Relaxed structures from a DFT study of the Σ5 (310)[001] symmetric tilt grain boundary in rock-salt TiN

They can include metastable forms and reference structures, such as a clean host or a free molecule. Learned potentials proposed many of the starting structures, and made any amorphous part.

One form of the boundary (36 N and 36 Ti atoms), relaxed in r2SCAN:
72
Lattice="4.2322 0 0 0 6.6917 0 0 0 26.5551" pbc="T T T"
N 2.116 5.681 0.311
Ti 0 5.684 0.372
N 0 3.673 0.984
Ti 2.116 3.677 1.067
Ti 0 1.698 1.694
N 2.116 1.669 1.686
N 0 6.357 2.349
Ti 2.116 6.376 2.297
Ti 0 4.318 2.99
N 2.116 4.339 3.029
N 0 2.32 3.733
Ti 2.116 2.249 3.792
Ti 0 0.241 4.237
N 2.116 0.329 4.377
Ti 2.116 5.065 4.864
N 0 5.074 5.084
Ti 0 3.213 5.644
N 2.116 3.095 5.669
N 0 3.095 7.622
Ti 2.116 3.213 7.647
N 2.116 5.074 8.206
Ti 0 5.065 8.426
N 0 0.329 8.914
Ti 2.116 0.241 9.054
Ti 0 2.249 9.498
N 2.116 2.32 9.557
N 0 4.339 10.261
Ti 2.116 4.318 10.301
N 2.116 6.357 10.941
Ti 0 6.376 10.994
N 0 1.669 11.604
Ti 2.116 1.698 11.596
Ti 0 3.677 12.224
N 2.116 3.673 12.306
Ti 2.116 5.684 12.919
N 0 5.681 12.979
Ti 0 1.007 13.649
N 2.116 1.011 13.589
N 0 3.018 14.262
Ti 2.116 3.015 14.344
Ti 0 4.993 14.972
N 2.116 5.023 14.964
N 0 0.335 15.627
Ti 2.116 0.316 15.574
Ti 0 2.374 16.267
N 2.116 2.353 16.307
N 0 4.372 17.011
Ti 2.116 4.443 17.07
Ti 0 6.451 17.514
N 2.116 6.362 17.654
Ti 2.116 1.626 18.141
N 0 1.617 18.362
Ti 0 3.479 18.921
N 2.116 3.596 18.946
Ti 2.116 3.479 20.924
N 0 3.596 20.899
N 2.116 1.617 21.484
Ti 0 1.626 21.704
N 0 6.362 22.191
Ti 2.116 6.451 22.331
Ti 0 4.443 22.775
N 2.116 4.372 22.835
N 0 2.353 23.539
Ti 2.116 2.374 23.578
N 2.116 0.335 24.219
Ti 0 0.316 24.271
N 0 5.023 24.882
Ti 2.116 4.993 24.874
Ti 0 3.015 25.501
N 2.116 3.018 25.584
Ti 2.116 1.007 26.196
N 0 1.011 26.257

One form of the boundary (38 N and 38 Ti atoms), relaxed in r2SCAN:
76
Lattice="4.2322 0 0 0 6.6917 0 0 0 26.7021" pbc="T T T"
N 2.116 6.347 0.378
Ti 0 6.366 0.414
Ti 2.116 4.33 1.048
N 0 4.361 1.08
Ti 0 2.384 1.768
N 2.116 2.353 1.75
Ti 2.116 0.309 2.349
N 0 0.331 2.381
Ti 0 5.019 3.117
N 2.116 5.025 3.117
N 0 3.016 3.823
Ti 2.116 3.003 3.827
Ti 0 0.956 4.253
N 2.116 0.992 4.292
N 0 5.796 5.224
Ti 2.116 5.929 5.345
Ti 0 3.772 5.717
N 2.116 3.724 5.758
Ti 0 0.426 7.092
N 2.116 0.378 7.051
Ti 2.116 2.583 7.464
N 0 2.45 7.585
N 2.116 4.337 8.517
Ti 0 4.302 8.556
Ti 2.116 6.349 8.982
N 0 6.362 8.986
Ti 0 1.673 9.692
N 2.116 1.679 9.692
N 0 3.677 10.428
Ti 2.116 3.655 10.46
Ti 0 5.73 11.041
N 2.116 5.699 11.059
N 0 1.015 11.729
Ti 2.116 0.984 11.761
Ti 0 3.021 12.395
N 2.116 3.001 12.431
N 0 5.019 13.08
Ti 2.116 5.019 13.08
N 2.116 0.344 13.729
Ti 0 0.325 13.765
N 0 2.331 14.432
Ti 2.116 2.361 14.399
Ti 0 4.307 15.119
N 2.116 4.338 15.101
N 0 6.361 15.732
Ti 2.116 6.383 15.7
Ti 0 1.673 16.468
N 2.116 1.667 16.468
N 0 3.676 17.174
Ti 2.116 3.688 17.178
Ti 0 5.735 17.604
N 2.116 5.7 17.643
N 0 0.896 18.575
Ti 2.116 0.763 18.696
Ti 0 2.919 19.068
N 2.116 2.968 19.109
Ti 0 6.265 20.444
N 2.116 6.313 20.402
Ti 2.116 4.109 20.815
N 0 4.242 20.936
Ti 0 2.39 21.907
N 2.116 2.354 21.868
N 0 0.33 22.337
Ti 2.116 0.342 22.333
Ti 0 5.019 23.043
N 2.116 5.013 23.043
N 0 3.015 23.779
Ti 2.116 3.037 23.811
Ti 0 0.961 24.392
N 2.116 0.992 24.41
N 0 5.676 25.08
Ti 2.116 5.707 25.112
Ti 0 3.671 25.746
N 2.116 3.69 25.782
N 0 1.673 26.431
Ti 2.116 1.673 26.431

One form of the boundary (74 N and 74 Ti atoms), relaxed in r2SCAN:
148
Lattice="4.2322 0 0 0 13.3833 0 0 0 26.6369" pbc="T T T"
N 2.116 5.858 0.299
N 2.116 12.547 0.308
Ti 0 12.566 0.342
Ti 0 5.88 0.38
N 0 10.529 0.936
Ti 2.116 10.482 0.935
N 0 3.838 0.977
Ti 2.116 3.872 1.019
Ti 0 1.824 1.693
N 2.116 1.83 1.693
N 2.116 8.546 1.659
Ti 0 8.554 1.681
Ti 2.116 6.599 2.288
Ti 2.116 13.125 2.336
N 0 6.55 2.356
N 0 13.191 2.366
Ti 0 11.159 2.81
N 2.116 11.164 2.883
Ti 0 4.511 2.978
N 2.116 4.544 3.009
Ti 2.116 2.432 3.746
N 0 2.491 3.706
N 0 9.3 3.794
Ti 2.116 9.345 3.862
Ti 0 7.185 4.237
N 2.116 0.433 4.323
Ti 0 0.492 4.285
N 2.116 7.275 4.364
Ti 2.116 5.258 4.859
N 0 5.293 5.061
Ti 0 3.349 5.585
N 2.116 3.342 5.595
N 2.116 10.353 5.63
Ti 0 10.403 5.678
Ti 2.116 12.587 5.901
N 0 12.401 6.119
Ti 0 0.811 7.115
N 2.116 0.83 7.103
N 0 9.612 7.5
N 0 2.871 7.591
Ti 2.116 2.893 7.573
Ti 2.116 9.78 7.575
N 2.116 4.887 8.241
Ti 0 11.593 8.343
N 2.116 11.582 8.275
Ti 0 4.87 8.379
N 0 6.842 8.907
Ti 2.116 0.133 9.012
N 0 0.194 9.011
Ti 2.116 6.775 9.041
Ti 0 8.839 9.419
N 2.116 8.854 9.533
Ti 0 2.213 9.604
N 2.116 2.175 9.627
N 0 4.205 10.276
Ti 2.116 4.161 10.308
Ti 2.116 10.832 10.313
N 0 10.858 10.275
N 2.116 6.208 10.929
Ti 0 6.221 10.963
Ti 0 12.899 10.983
N 2.116 12.863 11.002
N 0 1.505 11.63
Ti 2.116 1.512 11.646
N 0 8.193 11.61
Ti 2.116 8.23 11.599
Ti 0 3.502 12.275
N 2.116 3.532 12.276
Ti 0 10.188 12.25
N 2.116 10.194 12.322
Ti 2.116 5.554 12.911
N 0 5.521 12.976
N 0 12.194 12.983
Ti 2.116 12.188 12.971
N 2.116 0.836 13.626
N 2.116 7.525 13.617
Ti 0 0.817 13.66
Ti 0 7.504 13.698
N 0 2.855 14.254
Ti 2.116 2.901 14.254
N 0 9.546 14.296
Ti 2.116 9.511 14.338
Ti 0 4.83 14.999
N 2.116 4.837 14.977
Ti 0 11.559 15.012
N 2.116 11.553 15.011
Ti 2.116 6.785 15.607
N 0 0.192 15.684
Ti 2.116 0.258 15.655
N 0 6.834 15.675
Ti 0 2.224 16.129
N 2.116 2.219 16.202
N 2.116 8.839 16.327
Ti 0 8.873 16.297
N 0 10.893 17.024
N 0 4.083 17.112
Ti 2.116 10.951 17.064
Ti 2.116 4.038 17.18
Ti 0 6.198 17.555
Ti 0 12.892 17.603
N 2.116 12.95 17.641
N 2.116 6.109 17.682
Ti 2.116 8.125 18.178
N 0 8.09 18.38
N 2.116 3.03 18.948
Ti 0 10.034 18.904
N 2.116 10.041 18.913
Ti 0 2.981 18.997
Ti 2.116 0.797 19.22
N 0 0.983 19.437
Ti 0 12.572 20.433
N 2.116 12.554 20.422
N 0 3.772 20.818
Ti 2.116 3.603 20.894
N 0 10.512 20.91
Ti 2.116 10.49 20.891
N 2.116 1.801 21.594
N 2.116 8.497 21.559
Ti 0 1.79 21.662
Ti 0 8.514 21.698
N 0 6.542 22.226
N 0 13.189 22.329
Ti 2.116 13.25 22.331
Ti 2.116 6.608 22.36
Ti 0 4.544 22.738
N 2.116 4.53 22.852
Ti 0 11.17 22.923
N 2.116 11.208 22.945
N 0 2.525 23.594
Ti 2.116 2.551 23.631
N 0 9.179 23.594
Ti 2.116 9.222 23.626
N 2.116 7.175 24.247
Ti 0 0.485 24.301
N 2.116 0.521 24.32
Ti 0 7.162 24.282
N 0 5.191 24.929
Ti 2.116 5.153 24.917
N 0 11.879 24.948
Ti 2.116 11.872 24.964
Ti 0 3.196 25.569
N 2.116 3.19 25.64
Ti 0 9.882 25.594
N 2.116 9.852 25.595
Ti 2.116 7.829 26.229
N 0 1.189 26.302
Ti 2.116 1.195 26.29
N 0 7.862 26.294

One form of the boundary (36 N and 36 Ti atoms), relaxed in r2SCAN:
72
Lattice="4.2322 0 0 0 6.6917 0 0 0 26.1613" pbc="T T T"
N 0 2.314 0.306
Ti 2.116 2.339 0.336
Ti 0 0.289 0.908
N 2.116 0.279 0.935
N 0 4.982 1.674
Ti 2.116 4.97 1.69
Ti 0 2.953 2.409
N 2.116 2.984 2.411
Ti 2.116 0.945 2.769
N 0 0.959 2.846
N 2.116 5.724 3.747
Ti 0 5.795 3.812
Ti 2.116 3.677 4.334
N 0 3.718 4.387
Ti 2.116 0.208 5.525
N 0 0.26 5.471
Ti 0 2.268 5.837
N 2.116 2.277 5.842
N 2.116 6.441 7.4
Ti 0 6.543 7.46
Ti 2.116 1.9 7.924
N 0 1.78 7.954
Ti 0 3.675 8.81
N 2.116 3.743 8.755
Ti 2.116 5.706 9.276
N 0 5.718 9.352
Ti 0 1.049 10.037
N 2.116 1.061 10.014
N 0 3.06 10.702
Ti 2.116 3.057 10.75
Ti 0 5.074 11.346
N 2.116 5.059 11.374
N 0 0.394 12.013
Ti 2.116 0.355 12.065
Ti 0 2.407 12.685
N 2.116 2.365 12.746
N 0 4.378 13.387
Ti 2.116 4.352 13.417
Ti 0 6.403 13.988
N 2.116 6.413 14.016
N 0 1.709 14.755
Ti 2.116 1.721 14.771
Ti 0 3.739 15.49
N 2.116 3.708 15.491
N 0 5.733 15.927
Ti 2.116 5.747 15.85
N 2.116 0.967 16.828
Ti 0 0.897 16.892
Ti 2.116 3.015 17.415
N 0 2.973 17.468
N 0 6.431 18.552
Ti 2.116 6.483 18.606
Ti 0 4.423 18.918
N 2.116 4.415 18.923
Ti 0 0.149 20.54
N 2.116 0.251 20.481
Ti 2.116 4.792 21.005
N 0 4.912 21.035
N 2.116 2.949 21.836
Ti 0 3.017 21.891
N 0 0.973 22.432
Ti 2.116 0.985 22.357
Ti 0 5.642 23.118
N 2.116 5.63 23.095
N 0 3.632 23.783
Ti 2.116 3.634 23.83
Ti 0 1.618 24.427
N 2.116 1.632 24.454
N 0 6.298 25.094
Ti 2.116 6.337 25.145
Ti 0 4.284 25.765
N 2.116 4.327 25.826

The boundary's supercell (76 N and 76 Ti atoms), relaxed in r2SCAN:
152
Lattice="4.2322 6.6917 0 -4.2322 6.6917 0 0 0 26.7021" pbc="T T T"
N -2.116 6.338 0.378
N 2.116 6.338 0.378
Ti 0 6.357 0.41
Ti 0 13.049 0.41
Ti -2.116 4.322 1.048
Ti 2.116 4.322 1.048
N 0 4.352 1.079
N 0 11.043 1.079
N -2.116 9.035 1.749
N 2.116 9.035 1.749
Ti 0 2.372 1.765
Ti 0 9.064 1.765
N 0 0.321 2.38
Ti -2.116 6.988 2.351
N 0 7.013 2.38
Ti 2.116 6.988 2.351
N -2.116 5.014 3.115
Ti 0 5.007 3.116
N 2.116 5.014 3.116
Ti 0 11.698 3.116
N 0 3.006 3.821
Ti -2.116 9.689 3.826
N 0 9.698 3.821
Ti 2.116 9.689 3.826
Ti 0 0.948 4.252
Ti 0 7.64 4.253
N -2.116 7.673 4.29
N 2.116 7.673 4.29
N 0 5.787 5.228
N 0 12.478 5.228
Ti -2.116 5.926 5.35
Ti 2.116 5.926 5.349
Ti 0 3.756 5.716
Ti 0 10.447 5.716
N -2.116 3.714 5.756
N 2.116 3.714 5.756
Ti 0 0.435 7.089
N -2.116 7.074 7.05
Ti 0 7.127 7.089
N 2.116 7.074 7.05
Ti -2.116 9.279 7.471
Ti 2.116 9.279 7.472
N 0 2.458 7.587
N 0 9.15 7.587
N -2.116 4.347 8.515
N 2.116 4.347 8.515
Ti 0 4.312 8.558
Ti 0 11.004 8.558
Ti -2.116 6.359 8.982
N 0 6.37 8.984
Ti 2.116 6.359 8.982
N 0 13.062 8.984
Ti 0 1.68 9.692
N -2.116 8.379 9.691
Ti 0 8.372 9.692
N 2.116 8.379 9.691
N 0 3.685 10.427
N 0 10.377 10.427
Ti -2.116 3.662 10.457
Ti 2.116 3.662 10.457
Ti 0 5.737 11.043
Ti 0 12.428 11.043
N -2.116 5.708 11.058
N 2.116 5.709 11.058
N 0 1.025 11.728
N 0 7.717 11.728
Ti -2.116 7.686 11.759
Ti 2.116 7.687 11.759
Ti 0 3.031 12.396
N -2.116 9.703 12.43
Ti 0 9.723 12.396
N 2.116 9.703 12.43
Ti -2.116 5.029 13.079
N 0 5.028 13.08
Ti 2.116 5.029 13.079
N 0 11.72 13.08
N -2.116 7.045 13.729
N 2.116 7.045 13.729
Ti 0 0.334 13.761
Ti 0 7.026 13.761
N 0 2.34 14.43
N 0 9.032 14.43
Ti -2.116 9.062 14.399
Ti 2.116 9.062 14.399
N -2.116 4.348 15.1
Ti 0 4.319 15.116
N 2.116 4.348 15.1
Ti 0 11.011 15.116
Ti -2.116 6.395 15.702
N 0 6.371 15.731
Ti 2.116 6.395 15.702
N 0 13.062 15.731
Ti 0 1.685 16.467
N -2.116 8.369 16.467
Ti 0 8.377 16.467
N 2.116 8.369 16.467
Ti -2.116 3.694 17.177
N 0 3.686 17.172
Ti 2.116 3.694 17.177
N 0 10.377 17.172
N -2.116 5.711 17.641
Ti 0 5.744 17.604
N 2.116 5.711 17.641
Ti 0 12.435 17.603
N 0 0.905 18.579
N 0 7.597 18.579
Ti -2.116 7.458 18.7
Ti 2.116 7.458 18.701
Ti 0 2.936 19.067
Ti 0 9.628 19.067
N -2.116 9.669 19.107
N 2.116 9.669 19.107
N -2.116 6.31 20.401
Ti 0 6.257 20.44
N 2.116 6.31 20.402
Ti 0 12.948 20.44
Ti -2.116 4.105 20.823
Ti 2.116 4.105 20.822
N 0 4.233 20.938
N 0 10.925 20.938
Ti 0 2.379 21.909
N -2.116 9.037 21.866
N 2.116 9.037 21.866
Ti 0 9.071 21.909
N 0 0.321 22.335
Ti -2.116 7.024 22.333
N 0 7.013 22.335
Ti 2.116 7.025 22.333
N -2.116 5.005 23.042
Ti 0 5.012 23.043
N 2.116 5.005 23.042
Ti 0 11.703 23.043
N 0 3.006 23.778
Ti -2.116 9.721 23.808
N 0 9.698 23.778
Ti 2.116 9.721 23.808
Ti 0 0.955 24.394
Ti 0 7.647 24.394
N -2.116 7.675 24.409
N 2.116 7.675 24.409
Ti -2.116 5.697 25.11
N 0 5.667 25.079
Ti 2.116 5.697 25.11
N 0 12.358 25.079
Ti 0 3.661 25.747
Ti 0 10.352 25.747
N -2.116 3.68 25.781
N 2.116 3.68 25.781
N 0 1.664 26.431
Ti -2.116 8.355 26.43
N 0 8.355 26.431
Ti 2.116 8.355 26.43

The cleaved cell (38 N and 38 Ti atoms), relaxed in r2SCAN:
76
Lattice="4.2322 0 0 0 6.6917 0 0 0 39.7021" pbc="T T F"
N 2.12 0.519 7.133
Ti 0.003 0.581 7.301
N 0.003 2.423 7.791
Ti 2.12 2.38 7.985
N 2.12 4.353 8.482
Ti 0.003 4.274 8.616
Ti 2.12 6.272 9.008
N 0.003 6.381 9.075
N 2.12 1.701 9.829
Ti 0.003 1.691 9.855
N 0.003 3.715 10.511
Ti 2.12 3.736 10.593
N 2.12 5.735 11.128
Ti 0.003 5.762 11.089
Ti 2.12 1.013 11.812
N 0.003 1.032 11.857
N 2.12 3.032 12.522
Ti 0.003 3.053 12.492
N 0.003 5.048 13.163
Ti 2.12 5.048 13.174
N 2.12 0.378 13.813
Ti 0.003 0.348 13.862
N 0.003 2.364 14.517
Ti 2.12 2.394 14.484
Ti 0.003 4.342 15.215
N 2.12 4.371 15.191
N 0.003 6.388 15.826
Ti 2.12 6.412 15.803
Ti 0.003 1.703 16.538
N 2.12 1.698 16.549
N 0.003 3.703 17.267
Ti 2.12 3.704 17.265
N 2.12 5.728 17.74
Ti 0.003 5.764 17.696
N 0.003 0.915 18.675
Ti 2.12 0.766 18.827
Ti 0.003 2.938 19.152
N 2.12 2.982 19.196
Ti 0.003 6.246 20.55
N 2.12 6.303 20.505
Ti 2.12 4.098 20.903
N 0.003 4.231 21.038
N 2.12 2.344 21.959
Ti 0.003 2.382 22.009
N 0.003 0.321 22.434
Ti 2.12 0.328 22.441
N 2.12 5.005 23.149
Ti 0.003 5.009 23.162
N 0.003 3.004 23.877
Ti 2.12 3.024 23.901
Ti 0.003 0.957 24.486
N 2.12 0.985 24.512
N 0.003 5.669 25.185
Ti 2.12 5.698 25.216
Ti 0.003 3.652 25.84
N 2.12 3.683 25.889
N 0.003 1.661 26.54
Ti 2.12 1.66 26.527
N 2.12 6.336 27.179
Ti 0.003 6.356 27.21
N 0.003 4.335 27.844
Ti 2.12 4.316 27.89
N 2.12 2.346 28.573
Ti 0.003 2.373 28.613
Ti 2.12 0.347 29.109
N 0.003 0.326 29.191
Ti 0.003 4.993 29.846
N 2.12 5.003 29.873
N 0.003 2.991 30.627
Ti 2.12 2.882 30.694
Ti 0.003 0.884 31.086
N 2.12 0.963 31.22
Ti 2.12 5.681 31.717
N 0.003 5.724 31.911
Ti 0.003 3.882 32.401
N 2.12 3.821 32.569
